Crystal record: LaPdAlGa (C2/m)

LaPdAlGa was built from LaPtGa2 (Cmcm; itself a constructed crystal) by replacing Pt by Pd, then making a 2 + 2 superlattice of Ga and Al (001) planes (on the ordered crystal's own axes).

Method
The geometry is from r2SCAN (VASP, 450 eV cutoff) under symmetry constraints. Values from PBEsol (VASP) and the machine-learned potential PET-MAD-S 1.6 follow a separate relaxation.

Computing times, on virtual CPUs of a shared Intel Xeon server
Method | k-points | One run
r2SCAN (VASP) | 7×4×7 | 7.9 min on 16 CPUs
PBEsol (VASP) | 7×4×7 | 4.2 min on 16 CPUs
PET-MAD-S 1.6 | n/a | under 1 s on 1 CPU
One run is the wall time to compute the 16-atom cell from scratch, at fixed geometry with those k-points, plus any analysis of its bands, orbitals and charges, which differs between methods.

The density of states is a broadened average over interpolated bands, and can be 20% or more from the value at the Fermi level itself.

Structure
data_LaPdAlGa
_symmetry_space_group_name_H-M 'C2/m'
_symmetry_Int_Tables_number 12
_cell_length_a 17.994
_cell_length_b 4.422
_cell_length_c 8.68
_cell_angle_alpha 90
_cell_angle_beta 90.11
_cell_angle_gamma 90
loop_
_atom_site_label
_atom_site_fract_x
_atom_site_fract_y
_atom_site_fract_z
Al1 0.5397 0 0.374
Ga1 0.4647 0 0.1249
Al2 0.2481 0 0.3778
Ga2 0.7502 0 0.1301
La1 0.1067 0 0.6343
La2 0.1085 0 0.1147
Pd1 0.3237 0 0.6224
Pd2 0.3226 0 0.1261

Properties
Method | Formation energy (eV/atom) | Volume per atom (Å³) | Bulk modulus (GPa) | Density of states within 0.4 eV of E_F (states/eV per atom)
r2SCAN | −0.824 | 21.58 | n/a | 0.63
PBEsol | −0.757 | 20.99 | n/a | 0.71
PET-MAD-S 1.6 | −0.830 | 21.59 | 72 | n/a

It has no band gap in r2SCAN. r2SCAN in the program GPAW has no result, as it didn't converge within the allowed steps.

Stability
At 0 K, PET-MAD-S 1.6 finds no imaginary vibration in a supercell of 32 atoms.